Relaxed surfaces of ScP (F-43m)

Miller indices refer to the conventional cell with roughly a = 5.9 Å. A slab's termination, or an adsorbate's site, needn't be the most stable one. Unless it was free, the lattice is the bulk crystal's, which may come from another functional.

A (210) slab (24 P and 24 Sc atoms), relaxed in r2SCAN+rVV10 with the first 22 atoms held:
48
Lattice="7.2347 0 0 -2.4116 10.7848 0 0 0 30.7504" pbc="T T F"
Sc 4.823 1.078 12.073
Sc 0 6.471 12.073
P 3.617 3.235 12.733
P -1.206 8.628 12.733
Sc 1.206 2.696 13.394
Sc 3.617 8.089 13.394
P 0 4.853 14.054
P 2.412 10.246 14.054
Sc 4.823 4.314 14.715
Sc 0 9.706 14.715
P 1.206 1.078 15.375
P 3.617 6.471 15.375
Sc 6.029 0.539 16.036
Sc 1.206 5.932 16.036
P 4.823 2.696 16.696
P 0 8.089 16.696
Sc 2.412 2.157 17.356
Sc 4.823 7.549 17.356
P 1.206 4.314 18.017
P 3.617 9.706 18.017
Sc 6.029 3.775 18.677
Sc 1.206 9.167 18.677
P -0.592 3.48 7.514
Sc 5.497 5.653 8.276
P 3.273 4.38 8.766
P 5.267 8.246 9.016
Sc 5.091 2.567 9.243
Sc 0.957 3.412 9.438
Sc 2.957 8.889 9.651
P 3.847 0.207 9.885
P -0.954 4.778 10.536
Sc -0.949 10.043 10.557
Sc 3.846 5.221 11.045
P 0.031 1.471 11.129
P 2.313 7.245 11.418
P 2.51 0.61 19.518
Sc 2.775 5.484 19.545
P 5.248 6.087 19.495
Sc 7.185 0.211 20.039
P 1.52 7.444 20.559
P 6.188 2.543 20.826
Sc 3.708 2.278 21.114
Sc 0.066 5.141 21.305
P 2.625 4.402 21.772
Sc 4.074 6.896 21.892
P 4.65 9.395 21.897
Sc -0.307 8.466 22.075
P -1.025 6.378 23.129

A (110) slab (7 P and 7 Sc atoms), relaxed in r2SCAN+rVV10:
14
Lattice="4.1769 0 0 0 5.9071 0 0 0 27.4308" pbc="T T F"
P 2.088 1.508 7.393
Sc 0 0.201 7.701
Sc 2.088 2.901 9.489
P 0 4.394 9.545
P 2.088 1.436 11.609
Sc 0 5.863 11.642
Sc 2.088 2.898 13.715
P 0 4.372 13.715
P 2.088 1.436 15.821
Sc 0 5.863 15.788
Sc 2.088 2.901 17.942
P 0 4.394 17.886
Sc 0 0.201 19.73
P 2.088 1.508 20.038

A (211) slab (26 P and 26 Sc atoms), relaxed in r2SCAN+rVV10 with the first 24 atoms held:
52
Lattice="8.3539 0 0 0 10.2314 0 0 0 30.5751" pbc="T T F"
P 0 4.263 12.273
P 4.177 4.263 12.273
Sc 0 6.821 12.273
Sc 4.177 6.821 12.273
P 2.088 0.853 13.479
P 6.265 0.853 13.479
Sc 2.088 3.41 13.479
Sc 6.265 3.41 13.479
Sc 0 0 14.685
Sc 4.177 0 14.685
P 0 7.674 14.685
P 4.177 7.674 14.685
P 2.088 4.263 15.89
P 6.265 4.263 15.89
Sc 2.088 6.821 15.89
Sc 6.265 6.821 15.89
P 0 0.853 17.096
P 4.177 0.853 17.096
Sc 0 3.41 17.096
Sc 4.177 3.41 17.096
Sc 2.088 0 18.302
Sc 6.265 0 18.302
P 2.088 7.674 18.302
P 6.265 7.674 18.302
P 2.084 8.25 7.773
Sc 2.084 0.461 8.115
P 2.079 4.772 8.896
P 6.252 4.961 8.942
Sc 0.369 6.809 9.026
Sc 3.801 6.8 9.023
P 0.133 0.908 9.708
P 4.038 0.904 9.706
Sc 4.246 3.568 9.786
Sc 8.266 3.572 9.784
P 6.268 7.729 10.824
Sc 6.262 0.065 10.914
P 2.089 7.541 11.048
Sc 2.086 10.17 11.146
Sc 8.178 6.2 19.266
Sc 4.228 6.747 19.307
P 4.996 4.308 19.441
P 0.779 3.744 19.5
Sc 6.919 2.761 20.616
P 6.945 0.284 20.669
Sc 3.06 2.996 20.713
P 2.488 0.486 20.797
Sc 1.67 8.252 21.116
P 7.967 6.642 21.664
Sc 4.773 0.083 21.826
P 4.054 7.561 21.755
Sc 5.634 5.498 21.924
P 5.02 2.918 22.405

A (210) slab (24 P and 24 Sc atoms), relaxed in r2SCAN+rVV10 with the first 22 atoms held:
48
Lattice="7.2347 0 0 -2.4116 10.7848 0 0 0 30.7504" pbc="T T F"
P 0 1.618 12.073
P 2.412 7.01 12.073
Sc 4.823 1.078 12.733
Sc 0 6.471 12.733
P 3.617 3.235 13.394
P -1.206 8.628 13.394
Sc 1.206 2.696 14.054
Sc 3.617 8.089 14.054
P 0 4.853 14.715
P 2.412 10.246 14.715
Sc 4.823 4.314 15.375
Sc 0 9.706 15.375
P 1.206 1.078 16.036
P 3.617 6.471 16.036
Sc 6.029 0.539 16.696
Sc 1.206 5.932 16.696
P 4.823 2.696 17.356
P 0 8.089 17.356
Sc 2.412 2.157 18.017
Sc 4.823 7.549 18.017
P 1.206 4.314 18.677
P 3.617 9.706 18.677
P -0.683 9.904 8.814
Sc 4.916 8.126 8.989
Sc -0.082 1.249 9.324
Sc 3.429 1.028 9.414
P 1.815 3.143 9.486
P 3.196 9.914 9.511
P 5.167 2.864 9.634
Sc 1.165 8.633 10.447
P -1.236 6.35 10.482
Sc -0.169 3.92 10.793
Sc 3.553 4.473 11.05
Sc -1.8 10.029 11.473
P 0.539 10.766 11.666
Sc 1.194 9.163 19.305
P 1.845 0.217 19.624
Sc 5.943 4.196 19.754
Sc 6.598 0.915 20.121
P 4.574 6.364 20.242
Sc 2.065 5.638 20.687
Sc -1.597 8.774 20.992
P 4.564 2.408 21.125
P 0.689 7.728 21.267
Sc 2.223 1.486 21.757
P 0.725 3.576 21.759
P 0.095 0.042 22.515
Sc 6.284 2.252 22.904

A (210) slab (24 P and 24 Sc atoms), relaxed in r2SCAN+rVV10 with the first 22 atoms held:
48
Lattice="5.9071 0 0 0 13.2086 0 0 0 30.7504" pbc="T T F"
Sc 0 1.321 12.073
Sc 2.954 7.925 12.073
P 1.477 5.944 12.733
P 4.43 12.548 12.733
Sc 2.954 3.963 13.394
Sc 0 10.567 13.394
P 1.477 1.981 14.054
P 4.43 8.586 14.054
Sc 2.954 0 14.715
Sc 0 6.604 14.715
P 4.43 4.623 15.375
P 1.477 11.227 15.375
Sc 0 2.642 16.036
Sc 2.954 9.246 16.036
P 4.43 0.66 16.696
P 1.477 7.265 16.696
Sc 2.954 5.283 17.356
Sc 0 11.888 17.356
P 1.477 3.302 18.017
P 4.43 9.906 18.017
Sc 2.954 1.321 18.677
Sc 0 7.925 18.677
P 4.196 2.239 7.824
Sc 5.297 0.119 8.371
Sc 3.926 4.711 8.664
P 4.242 11.06 8.725
P 1.411 4.557 8.817
Sc 5.638 9.182 9.533
Sc 2.477 2.351 9.597
P 4.34 7.078 9.979
P 1.191 0.247 10.138
Sc 0.121 5.311 10.811
Sc 2.931 11.706 10.759
P 4.345 3.362 11.263
P 1.361 9.773 11.385
P 4.314 6.078 19.366
P 1.392 12.488 19.487
Sc 3.075 10.54 19.94
Sc 5.884 4.144 19.991
P 4.144 2.394 20.612
P 1.386 8.773 20.772
Sc 5.43 0.291 21.154
Sc 2.685 6.669 21.218
P 4.365 11.293 21.934
P 1.288 4.79 22.025
Sc 0.973 11.139 22.086
Sc 2.344 2.523 22.379
P 1.242 0.402 22.927

A (110) slab (10 P and 10 Sc atoms), relaxed in r2SCAN+rVV10 with the first 4 atoms held:
20
Lattice="4.1769 0 0 0 5.9071 0 0 0 33.6962" pbc="T T F"
Sc 0 0 15.804
P 2.088 1.477 15.804
Sc 2.088 2.954 17.892
P 0 4.43 17.892
P 2.088 1.549 7.394
Sc 0 0.243 7.705
Sc 2.088 2.945 9.488
P 0 4.437 9.55
Sc 0 0 11.647
P 2.088 1.48 11.607
Sc 2.088 2.946 13.707
P 0 4.421 13.724
P 2.088 1.467 19.972
Sc 0 5.899 19.989
Sc 2.088 2.954 22.049
P 0 4.433 22.09
P 2.088 1.484 24.146
Sc 0 5.898 24.208
Sc 2.088 3.196 25.992
P 0 4.502 26.302
